Relaxed structures: Sr2CdTeO6

Films of Sr2CdTeO6 with (010) faces were cut to different thicknesses. Each has the bulk's composition, and bare surfaces. Indices refer to the conventional cell of the ordered crystal (C2/m). The in-plane lattice was held at the bulk's, and all atoms relaxed.

Sr2CdTeO6 (C2/m), relaxed in HSE06:
{"group": "C2/m", "cell": {"a": 9.956, "b": 5.756, "c": 5.84, "beta": 124.75}, "sites": [["Cd", "2a", 0, 0, 0], ["O", "4i", 0.2252, 0.5, 0.8125], ["O", "8j", 0.0496, 0.2661, 0.3244], ["Sr", "4i", 0.2473, 0, 0.7362], ["Te", "2d", 0, 0.5, 0.5]]}

Sr2CdTeO6 (C2/m), relaxed in r2SCAN+D4:
{"group": "C2/m", "cell": {"a": 9.934, "b": 5.739, "c": 5.846, "beta": 124.91}, "sites": [["Cd", "2a", 0, 0, 0], ["O", "4i", 0.2273, 0.5, 0.8132], ["O", "8j", 0.0488, 0.2648, 0.3226], ["Sr", "4i", 0.2478, 0, 0.7382], ["Te", "2d", 0, 0.5, 0.5]]}

The (010) surface of Sr2CdTeO6 (C2/m), 5.7 Å film, relaxed in HSE06:
20
Lattice="8.1772 0.0153 0 -0.1266 5.8436 0 0 0 18.5826" pbc="T T F"
O 7.924 1.466 6.839
O 0.126 4.393 6.839
Cd 4.025 2.929 7.796
Te -0.063 2.922 7.941
Sr 1.782 0.04 8.004
O 1.896 2.538 8.039
O 6.154 3.321 8.039
Sr 6.269 5.819 8.004
O 4.387 1.253 9.129
O 3.663 4.605 9.129
O 7.815 1.691 9.454
O 0.236 4.168 9.454
O 2.129 0.391 10.544
O 5.922 5.468 10.544
Te 4.089 0.008 10.641
Sr 2.244 2.889 10.578
Sr 5.807 2.97 10.578
Cd 0 0 10.787
O 4.278 1.479 11.744
O 3.772 4.38 11.744

The (010) surface of Sr2CdTeO6 (C2/m), 5.7 Å film, relaxed in PBEsol:
20
Lattice="8.1652 0 0 -0.1374 5.8428 0 0 0 18.5826" pbc="T T F"
O 7.906 1.429 6.815
O 0.122 4.414 6.815
Cd 4.014 2.921 7.784
Te -0.069 2.921 7.915
Sr 1.786 0.031 8.023
O 1.914 2.511 8.037
O 6.114 3.332 8.037
Sr 6.242 5.812 8.023
O 4.399 1.256 9.135
O 3.628 4.587 9.135
O 7.78 1.666 9.448
O 0.248 4.177 9.448
O 2.1 0.41 10.546
O 5.928 5.433 10.546
Sr 2.228 2.891 10.56
Sr 5.8 2.952 10.56
Te 4.083 0 10.668
Cd 0 0 10.799
O 4.273 1.493 11.768
O 3.755 4.35 11.768

The (010) surface of Sr2CdTeO6 (C2/m), 5.7 Å film, relaxed in r2SCAN:
20
Lattice="8.1723 0.0146 0 -0.1271 5.8498 0 0 0 18.5826" pbc="T T F"
O 7.928 1.458 6.815
O 0.117 4.406 6.815
Cd 4.023 2.932 7.775
Te -0.064 2.925 7.918
Sr 1.786 0.039 8.007
O 1.908 2.549 8.031
O 6.137 3.315 8.031
Sr 6.259 5.825 8.007
O 4.369 1.266 9.143
O 3.676 4.598 9.143
O 7.826 1.681 9.439
O 0.22 4.184 9.439
O 2.115 0.383 10.551
Sr 2.236 2.893 10.576
Sr 5.809 2.971 10.576
O 5.93 5.482 10.551
Te 4.086 0.007 10.664
Cd 0 0 10.807
O 4.267 1.489 11.768
O 3.778 4.376 11.768

The (010) surface of Sr2CdTeO6 (C2/m), 5.7 Å film, relaxed in r2SCAN+D4:
20
Lattice="8.1469 0.016 0 -0.1257 5.8433 0 0 0 18.5826" pbc="T T F"
O 7.903 1.457 6.815
O 0.118 4.402 6.815
Cd 4.011 2.93 7.773
Te -0.063 2.922 7.919
Sr 1.783 0.039 8.006
O 1.904 2.545 8.033
O 6.117 3.315 8.033
Sr 6.238 5.82 8.006
O 4.357 1.266 9.145
O 3.664 4.593 9.145
O 7.8 1.68 9.438
O 0.221 4.18 9.438
O 2.106 0.385 10.55
O 5.915 5.474 10.55
Sr 2.227 2.891 10.577
Sr 5.794 2.969 10.577
Te 4.073 0.008 10.664
Cd 0 0 10.809
O 4.255 1.489 11.767
O 3.766 4.371 11.767

The (010) surface of Sr2CdTeO6 (C2/m), 8.6 Å film, relaxed in HSE06:
30
Lattice="8.1772 0.0153 0 -0.1266 5.8436 0 0 0 21.4503" pbc="T T F"
O 7.924 1.467 6.644
O 0.127 4.392 6.644
Te -0.063 2.922 7.749
Sr 1.713 0.067 7.903
O 1.899 2.553 7.934
O 6.152 3.306 7.934
Sr 6.338 5.792 7.903
Cd 4.025 2.929 8.08
O 7.92 1.623 9.228
O 0.13 4.236 9.228
O 4.613 1.249 9.348
O 3.438 4.609 9.348
Cd 0 0 10.725
Te 4.089 0.008 10.725
O 2.273 0.623 10.725
Sr 6.275 2.835 10.725
Sr 1.776 3.024 10.725
O 5.778 5.236 10.725
O 4.613 1.249 12.103
O 3.438 4.609 12.103
O 7.92 1.623 12.222
O 0.13 4.236 12.222
Cd 4.025 2.929 13.371
Sr 1.713 0.067 13.547
O 1.899 2.553 13.517
O 6.152 3.306 13.517
Sr 6.338 5.792 13.547
Te -0.063 2.922 13.702
O 7.924 1.467 14.806
O 0.127 4.392 14.806

The (010) surface of Sr2CdTeO6 (C2/m), 8.6 Å film, relaxed in PBEsol:
30
Lattice="8.1652 0 0 -0.1374 5.8428 0 0 0 21.4503" pbc="T T F"
O 7.904 1.43 6.636
O 0.124 4.413 6.636
Te -0.069 2.921 7.738
Sr 1.715 0.064 7.94
Sr 6.312 5.778 7.94
O 1.911 2.528 7.957
O 6.117 3.315 7.957
Cd 4.014 2.921 8.074
O 7.904 1.598 9.243
O 0.124 4.245 9.243
O 4.638 1.246 9.336
O 3.389 4.597 9.336
Cd 0 0 10.725
Te 4.083 0 10.725
O 2.249 0.636 10.725
Sr 6.267 2.817 10.725
Sr 1.76 3.026 10.725
O 5.779 5.207 10.725
O 4.638 1.246 12.114
O 3.389 4.597 12.114
O 7.904 1.598 12.208
O 0.124 4.245 12.208
Cd 4.014 2.921 13.376
Sr 1.715 0.064 13.51
O 1.911 2.528 13.493
O 6.117 3.315 13.493
Sr 6.312 5.778 13.51
Te -0.069 2.921 13.712
O 7.904 1.43 14.814
O 0.124 4.413 14.814

The (010) surface of Sr2CdTeO6 (C2/m), 8.6 Å film, relaxed in r2SCAN:
30
Lattice="8.1723 0.0146 0 -0.1271 5.8498 0 0 0 21.4503" pbc="T T F"
O 7.925 1.461 6.634
O 0.12 4.404 6.634
Te -0.064 2.925 7.74
Sr 1.724 0.063 7.915
O 1.908 2.558 7.942
O 6.137 3.307 7.942
Sr 6.321 5.801 7.915
Cd 4.023 2.932 8.044
O 7.92 1.621 9.23
O 0.125 4.243 9.23
O 4.597 1.261 9.343
O 3.448 4.604 9.343
Cd 0 0 10.725
Te 4.086 0.007 10.725
O 2.253 0.604 10.725
Sr 6.26 2.843 10.725
Sr 1.786 3.022 10.725
O 5.792 5.26 10.725
O 4.597 1.261 12.107
O 3.448 4.604 12.107
O 7.92 1.621 12.22
O 0.125 4.243 12.22
Cd 4.023 2.932 13.406
Sr 1.724 0.063 13.535
O 1.908 2.558 13.508
O 6.137 3.307 13.508
Sr 6.321 5.801 13.535
Te -0.064 2.925 13.71
O 7.925 1.461 14.816
O 0.12 4.404 14.816

The (010) surface of Sr2CdTeO6 (C2/m), 8.6 Å film, relaxed in r2SCAN+D4:
30
Lattice="8.1469 0.016 0 -0.1257 5.8433 0 0 0 21.4503" pbc="T T F"
O 7.898 1.46 6.64
O 0.123 4.399 6.64
Te -0.063 2.922 7.747
Sr 1.723 0.062 7.921
Sr 6.298 5.798 7.921
O 1.905 2.551 7.951
Cd 4.011 2.93 8.041
O 6.116 3.308 7.951
O 7.893 1.621 9.234
O 0.128 4.238 9.234
O 4.582 1.261 9.345
O 3.439 4.598 9.345
Cd 0 0 10.725
Te 4.073 0.008 10.725
O 2.242 0.603 10.725
Sr 6.237 2.842 10.725
Sr 1.784 3.017 10.725
O 5.779 5.256 10.725
O 4.582 1.261 12.105
O 3.439 4.598 12.105
O 7.893 1.621 12.216
O 0.128 4.238 12.216
Cd 4.011 2.93 13.409
Sr 1.723 0.062 13.529
O 1.905 2.551 13.499
O 6.116 3.308 13.499
Sr 6.298 5.798 13.529
Te -0.063 2.922 13.704
O 7.898 1.46 14.81
O 0.123 4.399 14.81

The (010) surface of Sr2CdTeO6 (C2/m), 11.5 Å film, relaxed in HSE06:
40
Lattice="8.1772 0.0153 0 -0.1266 5.8436 0 0 0 24.3181" pbc="T T F"
O 7.927 1.468 6.709
O 0.124 4.391 6.709
Te -0.063 2.922 7.811
Sr 1.696 0.077 7.975
O 1.896 2.567 7.986
Cd 4.025 2.929 7.955
O 6.155 3.292 7.986
Sr 6.355 5.782 7.975
O 4.572 1.249 9.231
O 3.479 4.61 9.231
O 7.938 1.625 9.309
O 0.113 4.234 9.309
Te 4.089 0.008 10.614
O 2.251 0.565 10.631
Sr 6.198 2.847 10.648
Sr 1.852 3.012 10.648
O 5.8 5.294 10.631
Cd 0 0 10.902
O 4.507 1.326 11.946
O 3.544 4.533 11.946
O 7.696 1.619 12.372
O 0.355 4.24 12.372
Cd 4.025 2.929 13.416
Sr 6.004 0.098 13.67
O 1.775 2.365 13.687
Te -0.063 2.922 13.704
O 6.276 3.494 13.687
Sr 2.046 5.761 13.67
O 4.265 1.319 15.009
O 3.786 4.539 15.009
O 7.631 1.695 15.087
O 0.42 4.163 15.087
O 2.129 0.363 16.332
Sr 2.329 2.852 16.343
Sr 5.721 3.006 16.343
O 5.921 5.496 16.332
Cd 0 0 16.363
Te 4.089 0.008 16.507
O 4.276 1.477 17.609
O 3.775 4.382 17.609

The (010) surface of Sr2CdTeO6 (C2/m), 11.5 Å film, relaxed in PBEsol:
40
Lattice="8.1652 0 0 -0.1374 5.8428 0 0 0 24.3181" pbc="T T F"
O 7.908 1.43 6.701
O 0.12 4.412 6.701
Te -0.069 2.921 7.8
Sr 1.694 0.077 8.01
O 1.909 2.545 8.004
Cd 4.014 2.921 7.951
O 6.119 3.298 8.004
Sr 6.334 5.766 8.01
O 4.599 1.249 9.226
O 3.428 4.594 9.226
O 7.928 1.597 9.326
O 0.1 4.245 9.326
Te 4.083 0 10.619
O 2.229 0.582 10.631
Sr 6.189 2.828 10.644
Sr 1.839 3.014 10.644
O 5.799 5.261 10.631
Cd 0 0 10.915
O 4.526 1.326 11.962
O 3.502 4.517 11.962
O 7.653 1.596 12.356
O 0.375 4.247 12.356
Cd 4.014 2.921 13.403
Sr 5.99 0.093 13.674
O 1.785 2.34 13.687
Te -0.069 2.921 13.699
O 6.243 3.503 13.687
Sr 2.038 5.75 13.674
O 4.251 1.324 14.992
O 3.776 4.519 14.992
O 7.58 1.673 15.092
O 0.448 4.17 15.092
O 2.105 0.376 16.314
Sr 2.32 2.844 16.309
Sr 5.708 2.998 16.309
O 5.923 5.467 16.314
Cd 0 0 16.367
Te 4.083 0 16.518
O 4.271 1.491 17.617
O 3.756 4.352 17.617

The (010) surface of Sr2CdTeO6 (C2/m), 11.5 Å film, relaxed in r2SCAN:
40
Lattice="8.1723 0.0146 0 -0.1271 5.8498 0 0 0 24.3181" pbc="T T F"
O 7.928 1.462 6.693
O 0.117 4.403 6.693
Te -0.064 2.925 7.798
Cd 4.023 2.932 7.924
Sr 1.707 0.073 7.976
O 1.906 2.571 7.986
O 6.139 3.294 7.986
Sr 6.338 5.792 7.976
O 4.558 1.262 9.231
O 3.487 4.603 9.231
O 7.936 1.622 9.307
O 0.109 4.242 9.307
Te 4.086 0.007 10.618
O 2.233 0.55 10.635
O 5.812 5.314 10.635
Sr 6.186 2.856 10.653
Sr 1.859 3.008 10.653
Cd 0 0 10.892
O 4.494 1.333 11.956
O 3.551 4.531 11.956
O 7.701 1.613 12.362
O 0.345 4.251 12.362
Cd 4.023 2.932 13.426
Sr 6.009 0.09 13.665
O 1.789 2.382 13.683
Te -0.064 2.925 13.7
O 6.256 3.482 13.683
Sr 2.036 5.774 13.665
O 4.258 1.325 15.012
O 3.787 4.54 15.012
O 7.637 1.685 15.087
O 0.408 4.179 15.087
O 2.117 0.361 16.332
Sr 2.315 2.86 16.342
Sr 5.73 3.005 16.342
O 5.929 5.503 16.332
Cd 0 0 16.394
Te 4.086 0.007 16.52
O 4.267 1.485 17.625
O 3.778 4.379 17.625

The (010) surface of Sr2CdTeO6 (C2/m), 11.5 Å film, relaxed in r2SCAN+D4:
40
Lattice="8.1469 0.016 0 -0.1257 5.8433 0 0 0 24.3181" pbc="T T F"
O 7.902 1.461 6.703
O 0.12 4.398 6.703
Te -0.063 2.922 7.808
Cd 4.011 2.93 7.928
Sr 1.705 0.072 7.984
O 1.903 2.565 7.998
O 6.118 3.295 7.998
Sr 6.316 5.788 7.984
O 4.543 1.262 9.238
O 3.478 4.597 9.238
O 7.909 1.622 9.314
O 0.112 4.237 9.314
Te 4.073 0.008 10.623
O 2.223 0.551 10.642
O 5.798 5.309 10.642
Sr 6.165 2.856 10.659
Sr 1.856 3.003 10.659
Cd 0 0 10.894
O 4.481 1.333 11.958
O 3.54 4.526 11.958
O 7.677 1.612 12.36
O 0.344 4.247 12.36
Cd 4.011 2.93 13.424
Sr 5.993 0.09 13.659
O 1.787 2.379 13.676
Te -0.063 2.922 13.695
O 6.234 3.48 13.676
Sr 2.028 5.77 13.659
O 4.248 1.323 15.004
O 3.773 4.536 15.004
O 7.614 1.684 15.08
O 0.407 4.175 15.08
O 2.108 0.365 16.32
Sr 2.305 2.858 16.334
Sr 5.716 3.001 16.334
O 5.913 5.494 16.32
Cd 0 0 16.39
Te 4.073 0.008 16.51
O 4.256 1.485 17.615
O 3.765 4.375 17.615
